Relaxed structures from a DFT study of Sc in place of Al paired with O in place of N at the 180° domain wall on (21-30) in wurtzite AlN

They can include metastable forms and reference structures, such as a clean host or a free molecule. Learned potentials proposed many of the starting structures, and made any amorphous part.

The defect with the wall at one place (Al107N107OSc, charge +1), relaxed in r2SCAN+rVV10:
216
Lattice="9.9454 0 0 0 8.2116 0 -0.0002 2.931 27.5021" pbc="T T T"
N 2.649 0.242 0.376
N 7.621 0.241 0.375
Al 4.563 0.253 0.38
Al 9.535 0.253 0.379
N 0.161 1.983 0.713
Al 2.076 1.971 0.715
N 5.134 1.984 0.714
Al 7.049 1.971 0.715
N 2.645 5.529 1.397
Al 4.565 5.53 1.402
N 7.617 5.528 1.396
Al 9.537 5.53 1.4
N 0.175 7.279 1.708
Al 2.061 7.273 1.698
N 5.148 7.279 1.71
Al 7.034 7.273 1.698
N 2.659 2.591 2.388
Al 4.548 2.589 2.379
N 7.631 2.59 2.388
Al 9.521 2.589 2.377
N 0.173 4.341 2.723
Al 2.064 4.346 2.714
N 5.146 4.341 2.726
Al 7.036 4.346 2.714
N 2.654 7.867 3.399
Al 4.55 7.869 3.398
N 7.627 7.867 3.399
Al 9.523 7.869 3.396
N 0.168 1.413 3.736
Al 2.065 1.412 3.733
N 5.141 1.414 3.739
Al 7.038 1.412 3.733
N 2.655 4.932 4.416
Al 4.551 4.931 4.411
N 7.627 4.931 4.415
Al 9.523 4.931 4.406
N 0.168 6.69 4.749
Al 2.066 6.691 4.742
Al 7.039 6.691 4.743
N 5.14 6.69 4.752
N 2.654 2 5.433
Al 4.551 1.999 5.423
N 7.626 1.999 5.432
Al 9.523 1.998 5.418
N 0.168 3.757 5.76
Al 2.065 3.758 5.756
N 5.14 3.757 5.768
Al 7.036 3.757 5.757
N 2.653 7.278 6.446
Al 4.55 7.278 6.435
N 7.625 7.277 6.446
Al 9.522 7.277 6.432
N 0.167 0.823 6.779
Al 2.063 0.824 6.773
N 5.138 0.825 6.786
Al 7.036 0.824 6.772
Al 4.551 4.345 7.447
Al 9.519 4.346 7.434
N 2.655 4.346 7.46
N 7.623 4.344 7.46
N 0.165 6.099 7.792
Al 2.062 6.103 7.784
N 5.137 6.103 7.799
Al 7.034 6.103 7.787
N 2.649 1.413 8.483
Al 4.548 1.411 8.466
N 7.623 1.41 8.477
Al 9.521 1.408 8.456
N 0.163 3.173 8.789
Al 2.057 3.173 8.79
N 5.137 3.171 8.813
Al 7.034 3.169 8.797
N 2.651 6.688 9.492
Al 4.55 6.689 9.478
N 7.62 6.686 9.494
Al 9.515 6.682 9.47
N 0.162 8.433 9.813
Al 2.057 8.441 9.812
N 5.135 8.448 9.832
Al 7.032 8.445 9.815
N 2.655 3.769 10.507
Al 4.545 3.77 10.482
N 7.616 3.751 10.511
Al 9.516 3.76 10.46
N 0.154 5.516 10.849
Al 2.05 5.522 10.83
N 5.138 5.518 10.849
Al 7.035 5.516 10.84
N 2.655 9.023 11.535
Al 4.547 9.016 11.516
N 7.614 9.04 11.524
Al 9.515 9.02 11.486
N 0.218 2.551 11.748
Al 2.069 2.554 11.77
Al 6.982 2.575 11.83
N 5.077 2.583 11.855
N 2.654 6.095 12.531
Al 4.547 6.116 12.524
Al 9.515 6.134 12.53
N 7.615 6.096 12.55
N 0.151 7.887 12.88
Al 2.043 7.856 12.874
N 5.139 7.865 12.887
Al 7.036 7.863 12.878
O 2.642 3.171 13.562
Al 4.642 3.17 13.563
N 7.433 3.165 13.56
Sc 9.489 3.164 13.571
N 5.084 4.941 13.903
N 0.226 5.047 13.923
Al 2.074 5.01 13.923
Al 6.982 4.953 13.912
N 2.66 8.425 14.567
Al 4.541 8.428 14.59
Al 9.516 8.424 14.61
N 7.623 8.452 14.582
N 5.042 1.987 14.919
Al 6.978 1.962 14.91
N 0.234 1.906 14.982
Al 2.112 1.931 14.96
N 2.657 5.524 15.589
N 7.611 5.522 15.572
Al 4.566 5.552 15.603
Al 9.53 5.558 15.607
N 0.156 7.271 15.946
Al 2.066 7.258 15.935
N 5.138 7.279 15.924
Al 7.052 7.261 15.928
Al 0.291 2.589 16.727
N 2.217 2.597 16.684
Al 5.21 2.6 16.712
N 7.125 2.574 16.665
Al 2.764 4.328 17.046
N 4.673 4.34 17.021
Al 7.711 4.303 17.019
N 9.633 4.317 17.008
Al 0.26 7.88 17.727
N 2.184 7.875 17.695
Al 5.24 7.874 17.719
N 7.159 7.868 17.694
Al 2.775 9.613 18.032
N 4.653 9.619 18.025
Al 7.734 9.616 18.012
N 9.623 9.627 18.029
Al 0.271 4.934 18.695
N 2.163 4.939 18.692
Al 5.257 4.937 18.703
N 7.145 4.932 18.684
Al 2.762 6.694 19.037
N 4.653 6.688 19.03
Al 7.736 6.689 19.032
N 9.626 6.686 19.031
Al 0.273 10.215 19.73
N 2.17 10.214 19.706
Al 5.251 10.214 19.726
N 7.145 10.211 19.7
N 4.656 3.761 20.041
N 9.63 3.761 20.042
Al 2.759 3.76 20.056
Al 7.733 3.757 20.052
Al 0.273 7.276 20.735
N 2.169 7.279 20.72
Al 5.246 7.278 20.733
N 7.142 7.275 20.717
Al 2.758 9.037 21.068
N 4.656 9.036 21.059
Al 7.73 9.035 21.064
N 9.628 9.034 21.061
Al 0.271 4.346 21.744
N 2.168 4.347 21.735
Al 5.244 4.345 21.743
N 7.141 4.345 21.731
Al 2.758 6.105 22.081
N 4.654 6.103 22.072
Al 7.73 6.103 22.079
N 9.627 6.103 22.074
N 7.141 9.623 22.749
Al 0.27 9.623 22.762
N 2.168 9.625 22.752
Al 5.243 9.623 22.761
Al 2.758 3.172 23.091
N 4.654 3.172 23.086
Al 7.731 3.171 23.089
N 9.627 3.171 23.085
Al 0.271 6.69 23.77
N 2.168 6.689 23.765
Al 5.244 6.69 23.769
N 7.14 6.688 23.764
Al 2.759 8.446 24.105
N 4.654 8.447 24.104
Al 7.731 8.445 24.103
N 9.627 8.447 24.105
Al 0.272 3.756 24.786
N 2.163 3.762 24.776
Al 5.245 3.757 24.787
N 7.136 3.761 24.775
Al 2.761 5.514 25.123
N 4.65 5.512 25.115
Al 7.733 5.514 25.123
N 9.623 5.511 25.115
Al 0.275 9.042 25.804
N 2.161 9.036 25.794
Al 5.248 9.042 25.804
N 7.134 9.036 25.792
Al 2.745 10.784 26.1
N 4.664 10.786 26.106
Al 7.717 10.784 26.099
N 9.637 10.786 26.105
Al 0.261 6.131 26.786
N 2.175 6.119 26.789
Al 5.233 6.131 26.787
N 7.148 6.119 26.788
Al 2.747 7.85 27.122
Al 7.719 7.85 27.121
N 4.661 7.861 27.127
N 9.633 7.861 27.126

The defect with the wall at one place (Al107N107OSc, charge +1), relaxed in r2SCAN+rVV10:
216
Lattice="9.9454 0 0 0 8.2116 0 -0.0002 2.931 27.5021" pbc="T T T"
N 2.648 0.242 0.375
N 7.621 0.242 0.375
Al 4.562 0.253 0.379
Al 9.535 0.253 0.379
N 0.161 1.984 0.713
Al 2.076 1.972 0.715
N 5.134 1.984 0.714
Al 7.048 1.971 0.715
N 2.645 5.529 1.397
Al 4.565 5.53 1.401
N 7.617 5.528 1.396
Al 9.537 5.531 1.4
N 0.175 7.279 1.709
Al 2.061 7.273 1.698
N 5.148 7.279 1.71
Al 7.034 7.273 1.698
N 2.659 2.591 2.388
Al 4.548 2.589 2.378
N 7.631 2.591 2.387
Al 9.521 2.589 2.377
N 0.173 4.341 2.723
Al 2.064 4.347 2.715
N 5.146 4.342 2.726
Al 7.036 4.346 2.715
N 2.655 7.867 3.399
Al 4.55 7.869 3.398
N 7.627 7.867 3.399
Al 9.523 7.869 3.396
N 0.169 1.414 3.736
Al 2.066 1.413 3.733
N 5.141 1.415 3.739
Al 7.038 1.412 3.733
N 2.655 4.932 4.416
Al 4.551 4.932 4.411
N 7.627 4.931 4.416
Al 9.523 4.932 4.407
N 0.168 6.69 4.75
Al 2.067 6.692 4.743
Al 7.039 6.691 4.743
N 5.141 6.691 4.753
N 2.655 2 5.433
Al 4.551 1.999 5.422
N 7.627 2 5.431
Al 9.524 1.999 5.418
N 0.169 3.757 5.76
Al 2.065 3.759 5.757
N 5.141 3.757 5.769
Al 7.037 3.758 5.757
N 2.654 7.279 6.447
Al 4.551 7.278 6.436
N 7.626 7.278 6.446
Al 9.523 7.277 6.433
N 0.168 0.824 6.779
Al 2.064 0.825 6.773
N 5.139 0.825 6.786
Al 7.036 0.825 6.773
Al 4.552 4.346 7.448
Al 9.52 4.346 7.435
N 2.655 4.346 7.461
N 7.624 4.345 7.46
N 0.166 6.1 7.793
Al 2.063 6.104 7.785
N 5.138 6.104 7.8
Al 7.035 6.103 7.787
N 2.65 1.414 8.482
Al 4.549 1.412 8.466
N 7.624 1.411 8.477
Al 9.521 1.41 8.456
N 0.164 3.174 8.79
Al 2.059 3.174 8.792
N 5.138 3.171 8.814
Al 7.035 3.17 8.799
N 2.652 6.688 9.493
Al 4.551 6.689 9.479
N 7.621 6.687 9.494
Al 9.516 6.683 9.47
N 0.163 8.434 9.812
Al 2.058 8.442 9.812
N 5.136 8.448 9.83
Al 7.033 8.446 9.815
N 2.656 3.77 10.509
Al 4.546 3.771 10.483
N 7.617 3.752 10.513
Al 9.518 3.762 10.461
Al 2.051 5.524 10.832
Al 7.036 5.518 10.842
N 0.154 5.518 10.851
N 5.139 5.519 10.851
N 2.656 9.024 11.533
Al 4.548 9.016 11.513
N 7.616 9.042 11.523
Al 9.516 9.021 11.484
N 0.222 2.551 11.749
Al 2.075 2.556 11.777
Al 6.984 2.576 11.833
N 5.078 2.581 11.854
N 2.653 6.099 12.534
Al 4.548 6.114 12.528
Al 9.517 6.135 12.536
N 7.616 6.102 12.553
N 0.153 7.892 12.88
Al 2.046 7.862 12.874
N 5.139 7.866 12.884
Al 7.036 7.87 12.879
O 2.636 3.165 13.563
Al 4.655 3.168 13.562
N 7.432 3.165 13.562
Sc 9.49 3.163 13.565
N 5.078 4.943 13.908
N 0.221 5.046 13.928
Al 2.075 5.005 13.917
Al 6.983 4.955 13.906
N 2.659 8.436 14.567
Al 4.547 8.424 14.585
Al 9.519 8.416 14.61
N 7.624 8.455 14.581
N 5.087 1.982 14.929
N 0.231 1.913 15.023
Al 2.076 1.932 15.002
Al 6.985 1.974 14.952
N 2.664 5.506 15.607
Al 4.546 5.526 15.635
N 7.626 5.51 15.589
Al 9.515 5.535 15.639
N 0.154 7.263 15.942
Al 2.068 7.26 15.925
N 5.13 7.267 15.916
Al 7.05 7.263 15.918
N 2.664 2.612 16.6
Al 4.568 2.616 16.624
N 7.616 2.587 16.593
Al 9.536 2.595 16.645
N 0.155 4.335 16.941
N 5.143 4.343 16.937
Al 7.055 4.327 16.942
Al 2.067 4.332 16.952
Al 0.262 7.881 17.72
N 2.181 7.87 17.687
Al 5.236 7.874 17.707
N 7.149 7.859 17.688
N 4.668 9.608 18.033
Al 2.756 9.594 18.053
Al 7.714 9.587 18.052
N 9.626 9.603 18.059
Al 0.256 4.942 18.737
N 2.177 4.941 18.71
Al 5.24 4.942 18.731
N 7.16 4.936 18.708
Al 2.764 6.686 19.029
N 4.65 6.689 19.024
Al 7.737 6.683 19.029
N 9.623 6.69 19.031
Al 0.275 10.212 19.726
N 2.166 10.216 19.705
Al 5.248 10.213 19.716
N 7.135 10.213 19.708
Al 2.761 3.762 20.047
N 4.651 3.755 20.04
Al 7.733 3.757 20.048
N 9.624 3.753 20.047
Al 0.273 7.281 20.735
N 2.17 7.28 20.714
Al 5.246 7.281 20.73
N 7.142 7.278 20.714
Al 2.758 9.037 21.069
N 4.654 9.038 21.057
Al 7.73 9.035 21.07
N 9.627 9.037 21.065
Al 0.272 4.344 21.748
N 2.168 4.345 21.732
Al 5.244 4.343 21.744
N 7.14 4.343 21.732
Al 2.756 6.104 22.076
N 4.654 6.103 22.067
Al 7.728 6.103 22.076
N 9.627 6.102 22.071
Al 0.269 9.623 22.764
N 2.167 9.625 22.751
Al 5.242 9.623 22.759
N 7.14 9.624 22.752
Al 2.758 3.173 23.09
N 4.653 3.171 23.085
Al 7.73 3.172 23.09
N 9.626 3.171 23.088
Al 0.27 6.69 23.769
N 2.167 6.688 23.762
Al 5.243 6.69 23.767
N 7.14 6.688 23.762
Al 2.758 8.445 24.104
N 4.654 8.447 24.103
Al 7.731 8.445 24.104
N 9.627 8.446 24.106
Al 0.272 3.757 24.788
N 2.163 3.762 24.776
Al 5.245 3.756 24.786
N 7.135 3.761 24.776
Al 2.76 5.514 25.122
N 4.65 5.512 25.113
Al 7.733 5.514 25.122
N 9.622 5.512 25.114
Al 0.275 9.041 25.805
N 2.161 9.036 25.793
Al 5.248 9.041 25.803
N 7.133 9.035 25.793
Al 2.744 10.784 26.1
N 4.664 10.786 26.105
Al 7.717 10.784 26.1
N 9.636 10.786 26.106
Al 0.26 6.131 26.786
N 2.175 6.119 26.788
Al 5.233 6.131 26.785
N 7.147 6.119 26.787
Al 2.747 7.85 27.122
Al 7.719 7.85 27.122
N 4.661 7.861 27.127
N 9.633 7.861 27.127
